Relaxed structures from a DFT study of the etch step (*O)SiF3 + CF2(g) → SiF3-CF2-*O (CF2 inserting into the Si-O back bond; once the site has reacted with 2 HF) on α-cristobalite SiO2(101) with 4.9 F per nm²

They can include metastable forms, forms that only their symmetry keeps from distorting, and reference structures, such as a clean host or a free molecule. Many lattices were held, and may come from another functional. Learned potentials proposed many of the starting structures, and made any amorphous part.

A slab (1 C, 12 F, 10 H, 56 O and 32 Si atoms), relaxed in r2SCAN+rVV10 with the first 40 atoms held:
111
Lattice="12.8567 0 0 -2.0524 12.6918 0 0 0 25" pbc="T T F"
H 7.08 2.814 6
H 3.353 5.987 6
H -0.375 9.16 6
H 8.755 12.333 6
H 1.73 0.184 6.474
H 10.859 3.357 6.474
H 7.132 6.53 6.474
H 3.405 9.703 6.474
O 5.86 1.102 7.332
O 2.133 4.275 7.332
O 11.262 7.448 7.332
O 7.535 10.621 7.332
Si 6.589 2.542 7.355
Si 2.862 5.715 7.355
Si -0.866 8.888 7.355
Si 8.264 12.061 7.355
Si 2.254 0.295 7.843
O 9.267 0.518 7.774
Si 11.383 3.467 7.843
O 5.539 3.691 7.774
Si 7.656 6.64 7.843
O 1.812 6.864 7.774
Si 3.929 9.813 7.843
O 10.941 10.037 7.774
O 0 2.816 7.898
O 9.129 5.989 7.898
O 5.402 9.162 7.898
O 1.675 12.335 7.898
Si 5.232 0.017 8.345
O 2.383 1.84 8.29
Si 1.505 3.19 8.345
O 11.512 5.013 8.29
Si 10.634 6.363 8.345
O 7.785 8.186 8.29
Si 6.907 9.536 8.345
O 4.058 11.358 8.29
O 7.806 2.577 8.414
O 4.078 5.75 8.414
O 0.351 8.923 8.414
O 9.481 12.096 8.414
Si 9.1 1.715 8.847
Si 5.377 4.893 8.845
Si 1.651 8.065 8.843
Si 10.78 11.238 8.846
O 10.407 2.67 8.871
O 6.684 5.843 8.867
O 2.954 9.019 8.866
O -0.776 12.196 8.865
O 5.267 0.649 9.835
O 1.545 3.853 9.82
O 10.662 6.995 9.833
O 6.937 10.173 9.826
O 8.895 1.114 10.34
O 5.17 4.301 10.33
O 1.445 7.465 10.325
O 10.592 10.641 10.333
O 1.767 11.653 11.221
Si 4.586 0.387 11.271
O 0.269 2.157 11.307
Si 0.986 3.604 11.31
Si 10.097 6.766 11.327
O 5.722 8.358 11.272
Si 6.323 9.866 11.293
O 9.335 5.341 11.353
O 3.515 1.566 11.585
O -0.07 4.756 11.706
O 9.074 7.952 11.71
O 5.097 10.828 11.675
O 11.038 0.657 11.823
Si 9.574 1.32 11.785
Si 5.777 4.416 11.825
Si 2.059 7.648 11.811
Si -1.686 10.818 11.833
H 5.181 11.777 11.842
O 7.261 3.784 11.875
O 3.527 6.987 11.891
O -0.243 10.108 11.975
O 9.683 2.872 12.199
O 2.194 9.21 12.192
O -1.482 12.38 12.201
Si 12.539 1.023 12.281
Si 8.754 4.187 12.312
O 5.889 5.953 12.304
Si 5.048 7.323 12.301
Si 1.284 10.529 12.269
O 5.76 0.441 12.388
O 2.19 3.661 12.387
O 11.314 6.801 12.389
O 7.539 9.982 12.357
Si 3.455 2.719 12.719
O 8.618 0.474 12.837
O 4.803 3.588 12.803
Si -0.233 5.952 12.784
O 1.07 6.893 12.834
Si 8.849 9.149 12.774
O 10.131 10.123 12.845
H 5.568 0.081 13.263
F 5.089 7.947 13.748
F 1.429 11.153 13.713
F 12.564 1.57 13.755
F 8.786 4.704 13.796
F 3.253 2.043 14.124
C 8.574 0.687 14.179
F -0.436 5.344 14.215
F 8.642 8.536 14.203
F 7.835 1.818 14.438
F 9.839 0.961 14.647
F 4.324 11.667 14.703
F 6.656 10.656 15.058
Si 5.793 11.948 15.2
F 5.742 12.397 16.694

A slab (1 C, 12 F, 10 H, 56 O and 32 Si atoms), relaxed in r2SCAN+rVV10 with the first 40 atoms held:
111
Lattice="12.8567 0 0 -2.0524 12.6918 0 0 0 25" pbc="T T F"
H 7.08 2.814 6
H 3.353 5.987 6
H -0.375 9.16 6
H 8.755 12.333 6
H 1.73 0.184 6.474
H 10.859 3.357 6.474
H 7.132 6.53 6.474
H 3.405 9.703 6.474
O 5.86 1.102 7.332
O 2.133 4.275 7.332
O 11.262 7.448 7.332
O 7.535 10.621 7.332
Si 6.589 2.542 7.355
Si 2.862 5.715 7.355
Si -0.866 8.888 7.355
Si 8.264 12.061 7.355
Si 2.254 0.294 7.843
O 9.266 0.518 7.774
Si 11.383 3.467 7.843
O 5.539 3.691 7.774
Si 7.656 6.64 7.843
O 1.812 6.864 7.774
Si 3.929 9.813 7.843
O 10.942 10.037 7.774
O 0 2.816 7.898
O 9.129 5.989 7.898
O 5.402 9.162 7.898
O 1.675 12.335 7.898
Si 5.232 0.017 8.345
O 2.383 1.84 8.29
Si 1.505 3.19 8.345
O 11.512 5.013 8.29
Si 10.634 6.363 8.345
O 7.785 8.186 8.29
Si 6.907 9.536 8.345
O 4.058 11.358 8.29
O 7.806 2.577 8.414
O 4.078 5.75 8.414
O 0.351 8.923 8.414
O 9.48 12.096 8.414
Si 9.101 1.716 8.847
Si 5.377 4.892 8.847
Si 1.651 8.066 8.844
Si 10.78 11.238 8.845
O 10.408 2.671 8.87
O 6.682 5.845 8.867
O 2.957 9.018 8.868
O -0.775 12.195 8.868
O 5.25 0.65 9.83
O 1.544 3.847 9.821
O 10.668 7.004 9.829
O 6.942 10.175 9.828
O 8.905 1.121 10.344
O 5.174 4.298 10.334
O 1.448 7.476 10.332
O 10.582 10.643 10.331
Si 4.66 0.386 11.312
O 0.271 2.147 11.315
Si 1 3.589 11.316
O 9.328 5.358 11.341
Si 10.108 6.773 11.323
O 5.768 8.313 11.254
Si 6.349 9.83 11.286
O 1.87 11.632 11.298
O 5.164 10.888 11.591
O 3.547 1.508 11.679
O -0.056 4.74 11.719
O 9.087 7.958 11.711
Si 9.587 1.34 11.785
Si 5.786 4.391 11.829
Si 2.071 7.641 11.815
Si -1.674 10.814 11.823
O 11.035 0.649 11.854
O 7.276 3.767 11.862
O 3.544 6.98 11.869
O -0.222 10.113 11.924
H 6.718 0.305 12.196
O 9.718 2.899 12.17
O 2.212 9.197 12.229
O -1.478 12.373 12.202
Si 12.545 1.016 12.294
Si 8.765 4.194 12.297
O 5.901 5.926 12.321
Si 5.067 7.294 12.284
Si 1.293 10.519 12.303
O 5.806 0.519 12.436
O 2.216 3.639 12.376
O 11.329 6.795 12.379
O 7.529 9.953 12.392
H 4.733 10.816 12.452
O 8.585 0.557 12.845
Si 3.471 2.7 12.766
O 4.82 3.574 12.817
Si -0.222 5.942 12.786
O 1.087 6.876 12.836
Si 8.867 9.143 12.789
O 10.147 10.119 12.843
F 5.095 7.965 13.713
F 12.578 1.56 13.769
F 8.792 4.706 13.783
F 1.346 11.08 13.774
C 8.556 0.774 14.195
F 3.231 2.105 14.197
F -0.44 5.349 14.222
F 8.677 8.522 14.217
F 4.866 11.127 14.432
F 7.732 1.826 14.463
F 9.805 1.163 14.624
Si 6.011 11.91 15.18
F 7.266 10.984 15.289
F 5.513 12.316 16.602
